Relaxed structures: F-43m ZnS(110) on Immm CsS(101)

2 cells of ZnS(110) on 1 of CsS(101), with [1-12] along [11-1]; the film is strained by −3.5% and −4.5% in the plane and +3.5% along its normal. The learned potential PET-MAD placed the film on the substrate, for up to three pairs of terminations. DFT then relaxed up to 6 Å on each side of the interface, with the rest of the substrate held and the rest of the film rigid, and the same atoms of each slab alone.

The interface (10 Cs, 30 S and 20 Zn atoms), relaxed in r2SCAN+rVV10:
60
Lattice="6.3054 0 0 -2.0436 5.9651 0 0 0 53.76" pbc="T T F"
Cs -0.369 4.771 7.307
S 1.467 2.15 8.425
S 2.705 3.867 8.411
Cs 4.609 1.216 9.578
Cs 1.7 3.295 11.674
S 3.603 0.637 12.856
S 4.827 2.35 12.856
Cs -1.615 5.659 14.032
Cs 3.785 1.801 16.125
S 0.61 0.858 17.3
S 3.648 5.11 17.3
Cs 0.473 4.167 18.476
Cs 5.873 0.309 20.569
S -0.569 3.618 21.744
S 0.655 5.331 21.744
Cs 2.583 2.665 22.577
Cs -0.54 4.236 25.237
S 1.408 1.545 25.43
Cs 4.599 0.544 25.752
S 2.446 3.117 26.32
S 3.01 0.175 28.547
S 5.181 3.088 28.475
Zn 2.951 2.47 28.561
Zn -0.961 5.21 29.102
Zn -0.219 2.501 30.509
S 1.963 3.193 30.532
Zn 1.875 5.484 30.544
S 6.097 0.214 30.643
S 2.974 0.214 32.539
Zn 2.925 2.503 32.517
S 5.115 3.176 32.516
Zn -1.229 5.455 32.584
S 6.121 0.213 34.503
Zn -0.222 2.492 34.504
S 1.947 3.195 34.503
Zn 1.909 5.475 34.504
S 2.969 0.213 36.468
Zn 2.931 2.492 36.469
S 5.099 3.195 36.468
Zn -1.243 5.475 36.469
S 6.121 0.213 38.434
Zn -0.222 2.492 38.434
S 1.947 3.195 38.434
Zn 1.909 5.475 38.434
S 2.969 0.213 40.399
Zn 2.931 2.492 40.399
S 5.099 3.195 40.399
Zn -1.243 5.475 40.399
Zn -0.206 2.484 42.328
Zn 1.925 5.467 42.328
S 6.143 0.201 42.389
S 1.968 3.183 42.389
S 2.966 0.219 44.279
S 5.096 3.202 44.279
Zn 2.917 2.506 44.424
Zn -1.257 5.489 44.424
Zn 0.09 2.27 45.859
Zn 2.221 5.253 45.859
S 6.22 0.143 46.46
S 2.046 3.126 46.46

The slab of Immm CsS(101) alone (10 Cs and 10 S atoms), relaxed in r2SCAN+rVV10:
20
Lattice="6.3054 0 0 -2.0436 5.9651 0 0 0 33.6" pbc="T T F"
Cs -0.369 4.771 6.814
S 1.467 2.15 7.932
S 2.705 3.867 7.918
Cs 4.609 1.216 9.085
Cs 1.7 3.295 11.181
S 3.603 0.637 12.364
S 4.827 2.35 12.364
Cs -1.615 5.659 13.539
Cs 3.785 1.801 15.632
S 0.61 0.858 16.807
S 3.648 5.11 16.807
Cs 0.473 4.167 17.983
Cs 5.873 0.309 20.076
S -0.569 3.618 21.251
S 0.655 5.331 21.251
Cs 2.569 2.675 22.415
Cs -0.294 4.727 24.532
S 1.602 2.069 25.704
S 2.843 3.782 25.675
Cs 4.691 1.165 26.786

The strained slab of F-43m ZnS(110) alone (20 S and 20 Zn atoms), relaxed in r2SCAN+rVV10:
40
Lattice="6.3054 0 0 -2.0436 5.9651 0 0 0 32" pbc="T T F"
S 3.087 0.138 6.976
S 5.218 3.12 6.976
Zn 3.252 2.272 7.578
Zn -0.922 5.254 7.578
Zn -0.223 2.502 9.021
Zn 1.908 5.484 9.021
S 6.133 0.213 9.168
S 1.959 3.196 9.168
S 3.005 0.194 11.061
Zn 2.96 2.479 11.121
S 5.136 3.177 11.062
Zn -1.215 5.462 11.121
S 6.132 0.21 13.054
Zn -0.211 2.49 13.055
S 1.958 3.193 13.054
Zn 1.92 5.472 13.055
S 2.979 0.21 15.02
Zn 2.942 2.49 15.02
S 5.11 3.193 15.02
Zn -1.233 5.472 15.02
S 6.132 0.21 16.985
Zn -0.211 2.49 16.985
S 1.958 3.193 16.985
Zn 1.92 5.472 16.985
S 2.979 0.21 18.95
S 5.11 3.193 18.95
Zn 2.942 2.49 18.951
Zn -1.233 5.472 18.951
S 6.154 0.198 20.94
Zn -0.195 2.481 20.879
S 1.979 3.181 20.94
Zn 1.936 5.464 20.879
S 2.976 0.216 22.831
S 5.107 3.199 22.831
Zn 2.928 2.504 22.975
Zn -1.246 5.486 22.975
Zn 0.101 2.268 24.41
Zn 2.232 5.25 24.41
S 6.231 0.141 25.011
S 2.057 3.123 25.011
